Relaxed crystal structures

Li4PtIn (P6/mmm), relaxed in r2SCAN:
{"group": "P6/mmm", "cell": {"a": 4.452, "c": 5.4}, "sites": [["Li", "4h", "1/3", "2/3", 0.2273], ["Pt", "1a", 0, 0, 0], ["In", "1b", 0, 0, 0.5]]}

Ba2PtGe3 (P6/mmm), relaxed in r2SCAN:
{"group": "P6/mmm", "cell": {"a": 8.693, "c": 4.981}, "sites": [["Ba", "1a", 0, 0, 0], ["Ba", "3f", 0.5, 0, 0], ["Pt", "2d", "1/3", "2/3", 0.5], ["Ge", "6m", 0.1691, 0.3382, 0.5]]}

CsPt3Tl5 (P6/mmm), relaxed in r2SCAN:
{"group": "P6/mmm", "cell": {"a": 5.614, "c": 9.856}, "sites": [["Cs", "1a", 0, 0, 0], ["Pt", "3g", 0.5, 0, 0.5], ["Tl", "1b", 0, 0, 0.5], ["Tl", "4h", "1/3", "2/3", 0.2539]]}

Cs2Pt3Tl5 (P6/mmm), relaxed in r2SCAN:
{"group": "P6/mmm", "cell": {"a": 5.643, "c": 15.205}, "sites": [["Cs", "2e", 0, 0, 0.2002], ["Pt", "3g", 0.5, 0, 0.5], ["Tl", "1b", 0, 0, 0.5], ["Tl", "4h", "1/3", "2/3", 0.3424]]}

Cs2Pt3Tl5 (R-3m), no spin, relaxed in r2SCAN:
{"group": "R-3m", "cell": {"a": 5.642, "c": 44.664}, "sites": [["Cs", "6c", 0, 0, 0.1021], ["Pt", "9e", 0.5, 0, 0], ["Tl", "3a", 0, 0, 0], ["Tl", "6c", 0, 0, 0.387], ["Tl", "6c", 0, 0, 0.2796]]}

Cs2Pt3Pb5 (P6/mmm), relaxed in r2SCAN:
{"group": "P6/mmm", "cell": {"a": 5.796, "c": 14.753}, "sites": [["Cs", "2e", 0, 0, 0.1922], ["Pt", "3g", 0.5, 0, 0.5], ["Pb", "1b", 0, 0, 0.5], ["Pb", "4h", "1/3", "2/3", 0.3406]]}

Rb2Pt3Tl5 (P6/mmm), relaxed in r2SCAN:
{"group": "P6/mmm", "cell": {"a": 5.635, "c": 14.27}, "sites": [["Rb", "2e", 0, 0, 0.1975], ["Pt", "3g", 0.5, 0, 0.5], ["Tl", "1b", 0, 0, 0.5], ["Tl", "4h", "1/3", "2/3", 0.3317]]}

K2Pt3Tl5 (P6/mmm), relaxed in r2SCAN:
{"group": "P6/mmm", "cell": {"a": 5.636, "c": 13.169}, "sites": [["K", "2e", 0, 0, 0.1974], ["Pt", "3g", 0.5, 0, 0.5], ["Tl", "1b", 0, 0, 0.5], ["Tl", "4h", "1/3", "2/3", 0.3173]]}

Rb2Pt3Tl4Pb (P6/mmm), relaxed in r2SCAN:
{"group": "P6/mmm", "cell": {"a": 5.605, "c": 14.366}, "sites": [["Rb", "2e", 0, 0, 0.1891], ["Pt", "3g", 0.5, 0, 0.5], ["Pb", "1b", 0, 0, 0.5], ["Tl", "4h", "1/3", "2/3", 0.3275]]}

Rb2Pt3CdTl4 (P6/mmm), relaxed in r2SCAN:
{"group": "P6/mmm", "cell": {"a": 5.633, "c": 13.563}, "sites": [["Rb", "2e", 0, 0, 0.1939], ["Pt", "3g", 0.5, 0, 0.5], ["Cd", "1b", 0, 0, 0.5], ["Tl", "4h", "1/3", "2/3", 0.3261]]}

Cs2Pt3CdTl4 (P6/mmm), relaxed in r2SCAN:
{"group": "P6/mmm", "cell": {"a": 5.638, "c": 14.317}, "sites": [["Cs", "2e", 0, 0, 0.1907], ["Pt", "3g", 0.5, 0, 0.5], ["Cd", "1b", 0, 0, 0.5], ["Tl", "4h", "1/3", "2/3", 0.3354]]}

Cs2Pt3AgTl4 (P6/mmm), relaxed in r2SCAN:
{"group": "P6/mmm", "cell": {"a": 5.571, "c": 14.803}, "sites": [["Cs", "2e", 0, 0, 0.1964], ["Pt", "3g", 0.5, 0, 0.5], ["Ag", "1b", 0, 0, 0.5], ["Tl", "4h", "1/3", "2/3", 0.3391]]}

Cs2Pt3CdTl4 (R-3m), relaxed in r2SCAN:
{"group": "R-3m", "cell": {"a": 5.681, "c": 32.599}, "sites": [["Cs", "6c", 0, 0, 0.1297], ["Pt", "9e", 0.5, 0, 0], ["Cd", "3a", 0, 0, 0], ["Tl", "6c", 0, 0, 0.4051], ["Tl", "6c", 0, 0, 0.2616]]}

Cs2Pt3CdTl4 (P63/mmc), relaxed in r2SCAN:
{"group": "P6_3/mmc", "cell": {"a": 5.682, "c": 21.708}, "sites": [["Cs", "4f", "1/3", "2/3", 0.0553], ["Pt", "6h", 0.8334, 0.6668, 0.25], ["Cd", "2c", "1/3", "2/3", 0.25], ["Tl", "4e", 0, 0, 0.1421], ["Tl", "4f", "1/3", "2/3", 0.6425]]}

Rb2Pt3Tl5 (R-3m), relaxed in r2SCAN:
{"group": "R-3m", "cell": {"a": 5.674, "c": 31.469}, "sites": [["Rb", "6c", 0, 0, 0.1305], ["Pt", "9e", 0.5, 0, 0], ["Tl", "3a", 0, 0, 0], ["Tl", "6c", 0, 0, 0.4095], ["Tl", "6c", 0, 0, 0.2576]]}

Rb2Pt3Tl5 (Fmmm), relaxed in r2SCAN:
{"group": "Fmmm", "cell": {"a": 5.714, "b": 9.769, "c": 20.979}, "sites": [["Rb", "8i", 0, 0, 0.1939], ["Pt", "4b", 0, 0, 0.5], ["Pt", "8e", 0.25, 0.25, 0], ["Tl", "4a", 0, 0, 0], ["Tl", "16m", 0, 0.3331, 0.1139]]}
